Relaxed structures: P63/mmc Zn(0001) on P42/mnm TaO2(100)

13 cells of Zn(0001) on 6 of TaO2(100), with [52-70] along [01-3]; the film is strained by +4.5% and +4.3% in the plane and −9.3% along its normal. The learned potential PET-MAD placed the film on the substrate, for up to three pairs of terminations. DFT then relaxed up to 6 Å on each side of the interface, with the rest of the substrate held and the rest of the film rigid, and the same atoms of each slab alone.

The interface (O60Ta30Zn65), relaxed in r2SCAN+rVV10:
155
Lattice="8.5602 4.948 0 -8.5602 4.948 0 0 0 35.84" pbc="T T F"
O -7.13 5.333 6.824
O -4.277 5.333 6.824
O -1.423 5.333 6.824
O 1.43 5.333 6.824
O 4.283 5.333 6.824
O 7.137 5.333 6.824
Ta -5.702 4.895 8.06
Ta -2.848 4.895 8.06
Ta 0.005 4.895 8.06
Ta 2.858 4.895 8.06
Ta 5.712 4.895 8.06
Ta 0.005 9.843 8.06
O -4.277 3.616 8.753
O -1.424 3.616 8.753
O 1.429 3.616 8.753
O 4.283 3.616 8.753
O -1.424 8.564 8.753
O 1.429 8.564 8.753
O -0.004 1.283 9.41
O -5.711 6.231 9.41
O -2.858 6.231 9.41
O -0.004 6.231 9.41
O 2.849 6.231 9.41
O 5.702 6.231 9.41
Ta -1.427 2.454 10.437
Ta 1.426 2.454 10.437
Ta -4.281 7.402 10.437
Ta -1.427 7.402 10.437
Ta 1.426 7.402 10.437
Ta 4.279 7.402 10.437
O -5.711 3.616 11.406
O -2.858 3.616 11.406
O -0.004 3.616 11.406
O 2.849 3.616 11.406
O 5.703 3.616 11.406
O -0.004 8.564 11.406
O -1.429 1.103 11.857
O 1.424 1.103 11.857
O -4.283 6.051 11.857
O -1.429 6.051 11.857
O 1.424 6.051 11.857
O 4.277 6.051 11.857
Ta 0 0 12.902
Ta -5.707 4.948 12.902
Ta -2.853 4.948 12.902
Ta 0 4.948 12.902
Ta 2.853 4.948 12.902
Ta 5.707 4.948 12.902
O -4.271 3.827 13.9
O -1.43 3.842 13.868
O 1.434 3.846 13.895
O 4.269 3.847 13.901
O -1.421 8.802 13.888
O 1.411 8.778 13.9
O 0.016 1.401 14.277
O -2.864 6.342 14.287
O 0.015 6.342 14.327
O 5.671 6.338 14.329
O -5.705 6.395 14.344
O 2.853 6.381 14.425
Ta -4.172 2.484 15.416
Ta -1.388 2.487 15.371
Ta 1.308 2.451 15.385
Ta -4.163 7.405 15.378
Ta -1.47 7.446 15.376
Ta 1.317 7.425 15.412
O -5.712 3.497 16.177
O 2.851 3.541 16.217
O -2.835 3.644 16.296
O -0.005 3.658 16.338
O -0.007 8.571 16.335
O 5.695 3.639 16.372
O -1.368 1.098 16.735
O -1.483 6.056 16.746
O 1.489 1.053 16.756
O -4.346 6.02 16.773
O 1.375 6.031 16.879
O 4.313 6.018 16.889
Ta 2.854 4.841 17.691
Ta -5.689 4.875 17.897
Ta -8.466 4.987 17.937
Ta -2.963 4.975 17.931
Ta -0.261 5.001 17.903
Ta 5.962 4.985 17.926
O -4.301 3.478 18.366
O 1.382 3.918 18.472
O 4.259 3.898 18.544
O 1.495 8.504 18.452
O -1.443 3.638 18.683
O -1.442 8.573 18.695
Zn -1.07 1.897 19.746
Zn -2.032 6.97 19.758
Zn 1.487 1.291 20.14
Zn -4.43 5.794 20.244
Zn -4.034 3.038 20.256
Zn 3.692 3.355 20.433
Zn 2.812 6.008 20.437
Zn 0.313 6.37 20.385
Zn 1.851 8.512 20.404
Zn 1.03 3.846 20.493
Zn -1.823 4.63 20.552
Zn 5.389 5.629 20.561
Zn -0.713 9.348 20.595
Zn 2.943 1.817 22.444
Zn 0.277 2.419 22.437
Zn -2.341 3.109 22.427
Zn 5.106 3.696 22.444
Zn -5.008 4.139 22.422
Zn -1.02 7.62 22.401
Zn -7.592 4.82 22.546
Zn -3.018 5.938 22.535
Zn 2.386 4.452 22.553
Zn -0.33 5.017 22.578
Zn 6.938 5.554 22.631
Zn 4.216 6.412 22.622
Zn 1.6 7.075 22.555
Zn 1.419 1.368 24.668
Zn -1.215 2.129 24.668
Zn -3.849 2.891 24.668
Zn 3.395 3.271 24.668
Zn 0.761 4.032 24.668
Zn -1.873 4.794 24.668
Zn 5.37 5.174 24.668
Zn -4.507 5.555 24.668
Zn 2.736 5.935 24.668
Zn 0.102 6.697 24.668
Zn -2.531 7.458 24.668
Zn 2.078 8.6 24.668
Zn -0.556 9.361 24.668
Zn 2.954 1.751 26.83
Zn 0.32 2.512 26.83
Zn -2.314 3.273 26.83
Zn 4.929 3.654 26.83
Zn -4.948 4.034 26.83
Zn 2.295 4.415 26.83
Zn -7.582 4.796 26.83
Zn -0.338 5.176 26.83
Zn 6.905 5.557 26.83
Zn -2.972 5.937 26.83
Zn 4.271 6.318 26.83
Zn 1.637 7.079 26.83
Zn -0.997 7.84 26.83
Zn 1.411 1.368 29.073
Zn -1.222 2.13 29.073
Zn -3.857 2.891 29.073
Zn 3.387 3.271 29.073
Zn 0.753 4.033 29.073
Zn -1.881 4.794 29.073
Zn 5.362 5.174 29.073
Zn -4.515 5.555 29.073
Zn 2.728 5.936 29.073
Zn 0.094 6.697 29.073
Zn -2.539 7.458 29.073
Zn 2.07 8.6 29.073
Zn -0.564 9.361 29.073

The strained slab of P63/mmc Zn(0001) alone (Zn65), relaxed in r2SCAN+rVV10:
65
Lattice="8.5602 4.948 0 -8.5602 4.948 0 0 0 22.4" pbc="T T F"
Zn 1.43 1.461 6.793
Zn -1.198 2.228 6.792
Zn -3.831 2.984 6.79
Zn 3.406 3.366 6.794
Zn -6.468 3.746 6.792
Zn 0.774 4.13 6.785
Zn -1.861 4.891 6.789
Zn 5.38 5.27 6.795
Zn -4.494 5.652 6.791
Zn 2.748 6.033 6.792
Zn 0.115 6.792 6.79
Zn -2.521 7.555 6.798
Zn -0.545 9.454 6.795
Zn 2.965 1.841 9.043
Zn 0.332 2.603 9.043
Zn -2.302 3.361 9.045
Zn 4.942 3.748 9.047
Zn -4.937 4.125 9.044
Zn 2.307 4.507 9.045
Zn -7.569 4.885 9.044
Zn -0.326 5.264 9.041
Zn 6.918 5.648 9.04
Zn -2.962 6.026 9.043
Zn 4.281 6.41 9.045
Zn 1.648 7.168 9.043
Zn -0.984 7.928 9.045
Zn 1.435 1.458 11.21
Zn -1.199 2.219 11.21
Zn -3.833 2.98 11.21
Zn 3.41 3.361 11.21
Zn -6.467 3.741 11.21
Zn 0.776 4.122 11.21
Zn -1.858 4.883 11.21
Zn 5.386 5.264 11.21
Zn -4.492 5.645 11.21
Zn 2.752 6.025 11.21
Zn 0.118 6.786 11.21
Zn -2.516 7.548 11.21
Zn -0.541 9.451 11.21
Zn 2.969 1.84 13.372
Zn 0.335 2.602 13.372
Zn -2.299 3.363 13.372
Zn 4.945 3.743 13.372
Zn -4.933 4.124 13.372
Zn 2.311 4.505 13.372
Zn -7.566 4.885 13.372
Zn -0.323 5.266 13.372
Zn 6.92 5.646 13.372
Zn -2.957 6.027 13.372
Zn 4.286 6.408 13.372
Zn 1.652 7.169 13.372
Zn -0.982 7.93 13.372
Zn 1.427 1.458 15.615
Zn -1.207 2.219 15.615
Zn -3.841 2.98 15.615
Zn 3.402 3.361 15.615
Zn 0.768 4.122 15.615
Zn -1.866 4.883 15.615
Zn 5.378 5.264 15.615
Zn -4.5 5.645 15.615
Zn 2.744 6.025 15.615
Zn 0.11 6.787 15.615
Zn -2.524 7.548 15.615
Zn 2.085 8.69 15.615
Zn -0.549 9.451 15.615
